Relaxed structures from a DFT study of these cases:
- interstitial O in Ni3Al (Pm-3m)
- a neutral Al vacancy in Ni3Al (Pm-3m)
- O trapped at a vacancy of Al in Ni3Al (Pm-3m)
- a neutral Ni vacancy in Ni3Al (Pm-3m)
- O trapped at a vacancy of Ni in Ni3Al (Pm-3m)
- O migration by the interstitial mechanism in Ni3Al (Pm-3m)

They can include metastable forms, forms that only their symmetry keeps from distorting, and reference structures, such as a clean host or a free molecule. Many lattices were held, and may come from another functional. Learned potentials proposed many of the starting structures, and made any amorphous part.

A supercell (27 Al, 81 Ni and 1 O atoms), relaxed in r2SCAN:
109
Lattice="10.5702 0 0 0 10.5702 0 0 0 10.5702" pbc="T T T"
Ni 1.621 0 1.762
O 3.528 0.001 1.764
Ni 8.809 0 1.762
Ni 7.079 1.778 1.762
Ni 10.54 1.777 1.763
Ni 3.521 1.906 1.762
Ni 8.809 3.532 1.762
Ni 1.745 3.554 1.763
Ni 5.3 3.553 1.762
Ni 3.523 5.285 1.762
Ni 7.052 5.285 1.762
Ni 10.564 5.285 1.762
Ni 1.746 7.017 1.763
Ni 5.3 7.017 1.762
Ni 8.809 7.038 1.762
Ni 3.522 8.666 1.762
Ni 7.079 8.791 1.762
Ni 10.54 8.793 1.763
Ni 5.433 10.569 1.762
Al 10.543 0 3.549
Ni 1.738 1.785 3.532
Ni 5.308 1.786 3.531
Ni 8.808 1.771 3.534
Al 7.058 3.535 3.53
Al 10.558 3.535 3.53
Al 3.522 3.551 3.55
Ni 1.752 5.285 3.534
Ni 5.293 5.285 3.533
Ni 8.808 5.285 3.531
Al 3.522 7.02 3.549
Al 7.058 7.035 3.53
Al 10.558 7.035 3.53
Ni 1.738 8.785 3.532
Ni 5.308 8.784 3.531
Ni 8.809 8.799 3.534
Al 7.074 0 3.55
Al 3.522 0 3.674
Ni 1.741 0 5.293
Ni 5.303 0 5.292
Ni 8.807 0 5.297
Ni 3.523 1.782 5.292
Ni 7.05 1.77 5.293
Ni 10.564 1.77 5.294
Ni 1.753 3.53 5.294
Ni 5.292 3.53 5.293
Ni 8.807 3.529 5.291
Ni 3.523 5.285 5.296
Ni 7.048 5.285 5.291
Ni 10.565 5.285 5.291
Ni 1.753 7.04 5.293
Ni 5.291 7.04 5.293
Ni 8.807 7.041 5.291
Ni 3.523 8.788 5.292
Ni 7.05 8.8 5.293
Ni 10.564 8.8 5.294
Al 3.523 0 7.047
Al 7.05 0 7.047
Al 10.565 0 7.047
Ni 1.756 1.766 7.046
Ni 5.288 1.767 7.046
Ni 8.807 1.766 7.046
Al 3.522 3.528 7.047
Al 7.05 3.528 7.047
Al 10.564 3.528 7.047
Ni 1.756 5.285 7.046
Ni 5.288 5.285 7.046
Ni 8.807 5.285 7.046
Al 3.522 7.042 7.047
Al 7.05 7.042 7.047
Al 10.565 7.042 7.047
Ni 1.756 8.803 7.046
Ni 5.288 8.803 7.046
Ni 8.807 8.804 7.046
Ni 1.741 0 8.802
Ni 5.303 0 8.802
Ni 8.807 0 8.796
Ni 3.523 1.781 8.802
Ni 7.05 1.77 8.8
Ni 10.564 1.77 8.8
Ni 1.753 3.53 8.8
Ni 5.291 3.53 8.8
Ni 8.807 3.529 8.803
Ni 3.523 5.285 8.797
Ni 7.049 5.285 8.802
Ni 10.565 5.285 8.803
Ni 1.753 7.04 8.801
Ni 5.292 7.04 8.8
Ni 8.807 7.041 8.803
Ni 3.523 8.789 8.802
Ni 7.05 8.8 8.8
Ni 10.564 8.8 8.8
Al 3.522 0 10.423
Al 7.074 0 10.544
Al 10.542 0 10.544
Al 3.522 3.551 10.544
Al 3.522 7.02 10.545
Ni 1.737 1.785 10.564
Ni 5.308 1.785 10.565
Ni 8.808 1.772 10.561
Al 7.057 3.535 10.564
Al 10.558 3.535 10.564
Ni 1.752 5.285 10.562
Ni 5.293 5.285 10.562
Ni 8.808 5.285 10.564
Al 7.058 7.035 10.564
Al 10.558 7.034 10.564
Ni 1.737 8.785 10.564
Ni 5.308 8.784 10.565
Ni 8.808 8.798 10.561

A supercell (26 Al, 81 Ni and 1 O atoms), relaxed in r2SCAN:
108
Lattice="10.5702 0 0 0 10.5702 0 0 0 10.5702" pbc="T T T"
O 0 0.001 1.749
Ni 0 1.861 1.705
Ni -0.001 8.709 1.705
Ni 1.86 10.569 1.705
Ni 8.709 10.569 1.705
Ni 5.285 -0.001 1.76
Ni 3.543 1.763 1.758
Ni 7.027 1.763 1.757
Ni 1.763 3.543 1.757
Ni 5.285 3.525 1.76
Ni 8.806 3.543 1.757
Ni -0.001 5.284 1.76
Ni 3.525 5.285 1.76
Ni 7.044 5.285 1.76
Ni 1.763 7.026 1.757
Ni 5.285 7.044 1.76
Ni 8.806 7.026 1.757
Ni 3.543 8.806 1.757
Ni 7.026 8.806 1.757
Al 3.528 -0.001 3.535
Al 7.041 -0.001 3.535
Ni 1.777 1.778 3.522
Ni 5.285 1.763 3.532
Ni 8.792 1.778 3.522
Al -0.001 3.528 3.535
Al 3.529 3.529 3.525
Al 7.04 3.529 3.525
Ni 1.763 5.285 3.532
Ni 5.285 5.285 3.528
Ni 8.806 5.285 3.532
Al -0.001 7.041 3.535
Al 3.529 7.04 3.525
Al 7.04 7.041 3.525
Ni 1.778 8.791 3.522
Ni 5.284 8.806 3.532
Ni 8.792 8.791 3.522
Al -0.001 -0.001 3.642
Ni 1.772 -0.001 5.29
Ni 5.285 -0.001 5.295
Ni 8.798 0 5.29
Ni -0.001 1.772 5.29
Ni 3.522 1.762 5.294
Ni 7.047 1.762 5.294
Ni 1.762 3.522 5.294
Ni 5.285 3.525 5.288
Ni 8.806 3.522 5.294
Ni -0.001 5.285 5.295
Ni 3.525 5.285 5.288
Ni 7.044 5.285 5.288
Ni 1.762 7.047 5.294
Ni 5.285 7.044 5.288
Ni 8.806 7.047 5.294
Ni 0 8.797 5.29
Ni 3.522 8.806 5.294
Ni 7.047 8.806 5.294
Ni 5.285 1.761 7.045
Al 3.521 3.521 7.047
Al 7.048 3.521 7.047
Ni 1.76 5.284 7.045
Ni 5.285 5.285 7.043
Ni 8.809 5.284 7.045
Al 3.521 7.048 7.047
Al 7.048 7.048 7.047
Ni 5.285 8.809 7.045
Al -0.001 -0.001 7.057
Al 3.511 -0.001 7.061
Al 7.058 -0.001 7.061
Ni 1.753 1.753 7.06
Ni 8.816 1.753 7.061
Al -0.001 3.511 7.061
Al -0.001 7.058 7.061
Ni 1.753 8.816 7.061
Ni 8.816 8.816 7.06
Ni 1.738 0 8.845
Ni 5.285 0 8.796
Ni 8.831 0 8.845
Ni -0.001 1.738 8.845
Ni 3.525 1.762 8.803
Ni 7.044 1.762 8.803
Ni 1.762 3.525 8.803
Ni 5.285 3.525 8.801
Ni 8.807 3.525 8.803
Ni -0.001 5.285 8.796
Ni 3.525 5.285 8.801
Ni 7.044 5.285 8.801
Ni 1.762 7.044 8.803
Ni 5.285 7.044 8.801
Ni 8.807 7.044 8.803
Ni -0.001 8.831 8.845
Ni 3.525 8.807 8.803
Ni 7.044 8.808 8.803
Al 3.546 0 10.539
Al 7.024 -0.001 10.539
Al -0.001 3.546 10.539
Al -0.001 7.023 10.538
Ni 1.791 8.778 10.55
Ni 1.792 1.792 10.55
Ni 5.285 1.768 10.562
Ni 8.778 1.792 10.551
Al 3.53 3.53 10.564
Al 7.039 3.53 10.564
Ni 1.768 5.285 10.562
Ni 5.285 5.285 10.564
Ni 8.801 5.285 10.562
Al 3.53 7.039 10.564
Al 7.039 7.039 10.564
Ni 5.285 8.802 10.562
Ni 8.778 8.778 10.551

A supercell (26 Al, 81 Ni and 1 O atoms), relaxed in r2SCAN:
108
Lattice="10.5702 0 0 0 10.5702 0 0 0 10.5702" pbc="T T T"
Ni 0.041 0.042 0.001
Al 3.488 0.049 0
Ni 5.261 1.741 0.001
Ni 8.84 1.724 0.001
O 1.762 3.247 0
Al 3.612 3.475 0.001
Al 7.047 3.51 0.001
Al 10.484 3.477 0.001
Ni 1.762 5.292 0
Ni 5.279 5.284 0
Ni 8.813 5.282 0
Al 0 7.041 0.001
Al 3.521 7.051 0.001
Al 7.048 7.056 0.001
Ni 5.269 8.823 0.001
Ni 8.831 8.825 0.001
Ni 1.747 8.858 0.001
Al 7.038 10.564 0.001
Ni 1.74 0.018 1.749
Ni 1.759 7.051 1.746
Ni 0 8.83 1.739
Ni 8.832 10.566 1.74
Ni 3.53 1.737 1.824
Ni 10.567 1.722 1.796
Ni 7.047 1.75 1.754
Ni 5.283 3.515 1.775
Ni 8.811 3.517 1.768
Ni 3.527 5.288 1.776
Ni 7.046 5.285 1.757
Ni 10.567 5.285 1.774
Ni 8.809 7.045 1.755
Ni 5.285 7.053 1.758
Ni 3.519 8.825 1.75
Ni 7.043 8.815 1.755
Ni 5.277 10.569 1.761
Ni 1.765 3.542 1.9
Ni 5.307 1.753 3.534
Ni 8.8 1.752 3.526
Al 7.049 3.523 3.519
Ni 5.293 5.293 3.523
Ni 8.8 5.291 3.521
Al 3.525 7.058 3.517
Al 7.048 7.051 3.517
Al 10.566 7.056 3.516
Ni 1.757 8.807 3.511
Ni 5.286 8.805 3.519
Ni 8.809 8.806 3.519
Al 3.526 10.55 3.541
Al 7.052 10.559 3.512
Al 10.561 10.551 3.546
Ni 1.759 1.738 3.556
Al 3.549 3.526 3.56
Al 10.546 3.522 3.552
Ni 1.762 5.296 3.553
Ni 3.536 1.748 5.286
Ni 10.559 1.748 5.286
Ni 7.055 1.751 5.286
Ni 1.762 3.519 5.285
Ni 5.303 3.526 5.286
Ni 8.794 3.524 5.286
Ni 3.534 5.302 5.286
Ni 7.047 5.292 5.286
Ni 10.561 5.298 5.286
Ni 8.804 7.05 5.286
Ni 1.762 7.062 5.286
Ni 5.288 7.051 5.286
Ni 3.525 8.799 5.286
Ni 7.048 8.803 5.286
Ni 10.566 8.8 5.286
Ni 1.758 10.554 5.286
Ni 5.298 10.559 5.286
Ni 8.8 10.559 5.286
Ni 1.759 1.738 7.015
Ni 5.307 1.753 7.037
Ni 8.8 1.751 7.045
Al 3.549 3.526 7.011
Al 10.547 3.522 7.019
Ni 1.762 5.296 7.017
Ni 5.293 5.293 7.048
Al 3.526 10.551 7.03
Al 10.561 10.551 7.025
Al 7.049 3.523 7.052
Ni 8.8 5.291 7.051
Al 3.525 7.058 7.055
Al 7.048 7.051 7.054
Al 10.566 7.056 7.055
Ni 1.757 8.807 7.061
Ni 5.286 8.805 7.053
Ni 8.809 8.806 7.052
Al 7.052 10.559 7.059
Ni 3.53 1.737 8.747
Ni 1.765 3.542 8.671
Ni 1.74 0.018 8.822
Ni 10.567 1.722 8.775
Ni 7.047 1.75 8.817
Ni 5.283 3.515 8.796
Ni 8.811 3.517 8.803
Ni 3.527 5.288 8.794
Ni 7.046 5.285 8.815
Ni 10.567 5.286 8.797
Ni 8.809 7.045 8.817
Ni 1.759 7.05 8.825
Ni 5.285 7.053 8.814
Ni 0 8.83 8.832
Ni 3.519 8.824 8.821
Ni 7.043 8.815 8.817
Ni 5.277 10.569 8.81
Ni 8.832 10.566 8.832

A supercell (27 Al, 80 Ni and 1 O atoms), relaxed in r2SCAN:
108
Lattice="10.5702 0 0 0 10.5702 0 0 0 10.5702" pbc="T T T"
Al 7.046 0.004 0
Al 7.046 3.518 0.001
Ni 5.282 5.282 0.002
Ni 8.81 5.282 0.001
Al 0.004 7.046 0.001
Al 3.519 7.046 0.001
Al 7.046 7.046 0.003
Ni 5.282 8.81 0.001
Ni 8.81 8.81 0.001
O 1.76 1.759 1.01
Ni 7.045 1.761 1.746
Ni 1.761 7.045 1.746
Ni 1.762 0.009 1.811
Ni 5.273 0.005 1.758
Ni 8.82 0.005 1.758
Ni 0.01 1.761 1.812
Ni 3.512 1.761 1.81
Ni 1.762 3.512 1.81
Ni 5.272 3.516 1.759
Ni 8.82 3.517 1.759
Ni 0.006 5.273 1.759
Ni 3.516 5.273 1.759
Ni 7.045 5.279 1.758
Ni 5.279 7.045 1.758
Ni 8.813 7.045 1.758
Ni 0.005 8.82 1.758
Ni 3.517 8.819 1.758
Ni 7.045 8.813 1.758
Ni 5.291 1.761 3.522
Ni 8.802 1.761 3.521
Al 7.046 3.524 3.517
Ni 1.761 5.292 3.523
Ni 5.288 5.288 3.524
Ni 8.803 5.289 3.524
Al 3.524 7.046 3.518
Al 7.046 7.046 3.516
Al 10.568 7.046 3.518
Ni 1.762 8.802 3.521
Ni 5.289 8.803 3.524
Ni 8.803 8.803 3.525
Al 7.046 10.568 3.518
Ni 1.761 1.761 3.643
Al 3.543 3.543 3.561
Al 10.55 3.543 3.561
Al 3.544 10.55 3.561
Al 10.549 10.549 3.562
Ni 3.544 1.762 5.302
Ni 7.044 1.762 5.287
Ni 10.55 1.762 5.302
Ni 1.762 3.545 5.302
Ni 5.298 3.529 5.293
Ni 8.793 3.529 5.293
Ni 3.529 5.298 5.293
Ni 7.045 5.29 5.287
Ni 10.565 5.299 5.294
Ni 1.762 7.045 5.287
Ni 5.29 7.045 5.287
Ni 8.802 7.045 5.287
Ni 3.529 8.793 5.293
Ni 7.045 8.802 5.287
Ni 10.565 8.793 5.293
Ni 1.762 10.549 5.303
Ni 5.299 10.565 5.294
Ni 8.793 10.565 5.294
Ni 1.76 1.761 7.044
Al 3.531 3.531 7.04
Al 10.561 3.532 7.04
Al 3.532 10.561 7.04
Al 10.56 10.561 7.039
Ni 5.297 1.762 7.055
Ni 8.794 1.762 7.053
Al 7.046 3.529 7.056
Ni 1.762 5.297 7.054
Ni 5.289 5.289 7.053
Ni 8.802 5.289 7.053
Al 3.529 7.046 7.056
Al 7.046 7.046 7.055
Al 10.564 7.045 7.055
Ni 1.762 8.793 7.053
Ni 5.289 8.803 7.053
Ni 8.803 8.803 7.052
Al 7.046 10.564 7.056
Ni 1.76 0.013 8.795
Ni 5.284 0 8.806
Ni 8.806 -0.001 8.805
Ni 0.015 1.761 8.796
Ni 3.502 1.76 8.797
Ni 7.045 1.761 8.82
Ni 1.76 3.505 8.797
Ni 5.284 3.523 8.806
Ni 8.807 3.524 8.807
Ni 0 5.285 8.807
Ni 3.523 5.284 8.806
Ni 7.044 5.285 8.817
Ni 1.762 7.044 8.82
Ni 5.285 7.044 8.816
Ni 8.806 7.045 8.816
Ni -0.001 8.806 8.805
Ni 3.524 8.807 8.806
Ni 7.045 8.807 8.816
Al 3.528 3.527 10.537
Al 10.565 3.527 10.536
Al 3.526 10.565 10.536
Al 10.565 10.565 10.535
Ni 5.249 1.761 10.568
Ni 8.843 1.761 10.569
Ni 1.761 5.249 10.569
Ni 1.761 8.842 10.568

A supercell (27 Al, 80 Ni and 1 O atoms), relaxed in r2SCAN:
108
Lattice="10.5702 0 0 0 10.5702 0 0 0 10.5702" pbc="T T T"
Al 3.471 0.042 0
Al 7.043 0 0
O 0.242 1.754 -0.001
Ni 5.241 1.762 -0.001
Ni 8.809 1.757 0
Al 3.471 3.482 0.001
Al 7.045 3.521 0
Al 0.057 3.611 0.001
Ni 1.785 5.264 0.001
Ni 5.271 5.268 0
Ni 8.813 5.279 0
Al 0.014 7.047 0.001
Al 3.527 7.045 0.001
Al 7.041 7.046 0
Ni 1.789 8.828 0.001
Ni 5.27 8.824 0
Ni 8.813 8.814 0
Al 0.057 10.471 0
Ni 7.04 1.76 1.741
Ni 5.271 0.004 1.752
Ni 3.502 1.764 1.779
Ni 1.783 3.533 1.828
Ni 5.272 3.519 1.752
Ni 8.809 3.526 1.773
Ni 0.006 5.286 1.775
Ni 3.528 5.276 1.762
Ni 7.043 5.283 1.753
Ni 1.773 7.045 1.759
Ni 5.284 7.044 1.754
Ni 8.806 7.046 1.755
Ni 0.008 8.806 1.777
Ni 3.529 8.816 1.762
Ni 7.041 8.809 1.753
Ni 1.787 10.562 1.829
Ni 8.808 10.564 1.776
Ni 10.566 1.759 1.9
Ni 5.298 1.762 3.511
Ni 8.799 1.76 3.549
Al 3.545 3.532 3.547
Al 7.04 3.524 3.514
Ni 1.77 5.307 3.535
Ni 5.292 5.284 3.519
Ni 8.798 5.291 3.522
Al 3.539 7.045 3.514
Al 7.043 7.046 3.517
Al 10.566 7.046 3.521
Ni 1.772 8.785 3.535
Ni 5.291 8.806 3.519
Ni 8.798 8.799 3.524
Al 3.546 10.562 3.548
Al 7.039 10.567 3.515
Ni 1.781 1.762 3.565
Al 10.565 3.549 3.559
Al 10.567 10.543 3.56
Ni 3.546 1.763 5.285
Ni 7.04 1.761 5.286
Ni 10.568 1.761 5.285
Ni 1.773 3.54 5.285
Ni 5.299 3.526 5.286
Ni 8.791 3.533 5.286
Ni 3.539 5.296 5.286
Ni 7.042 5.286 5.286
Ni 10.565 5.301 5.285
Ni 1.774 7.045 5.285
Ni 5.293 7.044 5.286
Ni 8.797 7.044 5.286
Ni 3.539 8.795 5.286
Ni 7.042 8.805 5.286
Ni 10.567 8.79 5.285
Ni 1.775 10.555 5.285
Ni 5.299 10.568 5.286
Ni 8.791 10.56 5.285
Ni 1.782 1.762 7.004
Ni 8.8 1.76 7.023
Al 3.544 3.532 7.023
Al 10.566 3.549 7.011
Ni 1.769 5.307 7.036
Ni 8.798 5.291 7.049
Ni 1.771 8.784 7.035
Ni 8.799 8.799 7.047
Al 10.567 10.542 7.01
Al 3.545 10.562 7.023
Ni 5.297 1.762 7.06
Al 7.041 3.524 7.058
Ni 5.292 5.284 7.052
Al 3.538 7.045 7.057
Al 7.043 7.045 7.055
Al 10.566 7.045 7.05
Ni 5.291 8.806 7.052
Al 7.039 10.567 7.057
Ni 0.001 1.759 8.67
Ni 1.783 3.534 8.744
Ni 1.787 10.561 8.742
Ni 5.269 0.004 8.818
Ni 3.5 1.763 8.792
Ni 7.041 1.759 8.829
Ni 5.271 3.519 8.818
Ni 8.81 3.524 8.798
Ni 0.006 5.286 8.797
Ni 3.528 5.276 8.809
Ni 7.043 5.283 8.817
Ni 1.772 7.045 8.813
Ni 5.284 7.044 8.816
Ni 8.806 7.045 8.816
Ni 0.008 8.806 8.795
Ni 3.528 8.815 8.809
Ni 7.042 8.809 8.817
Ni 8.809 10.564 8.794
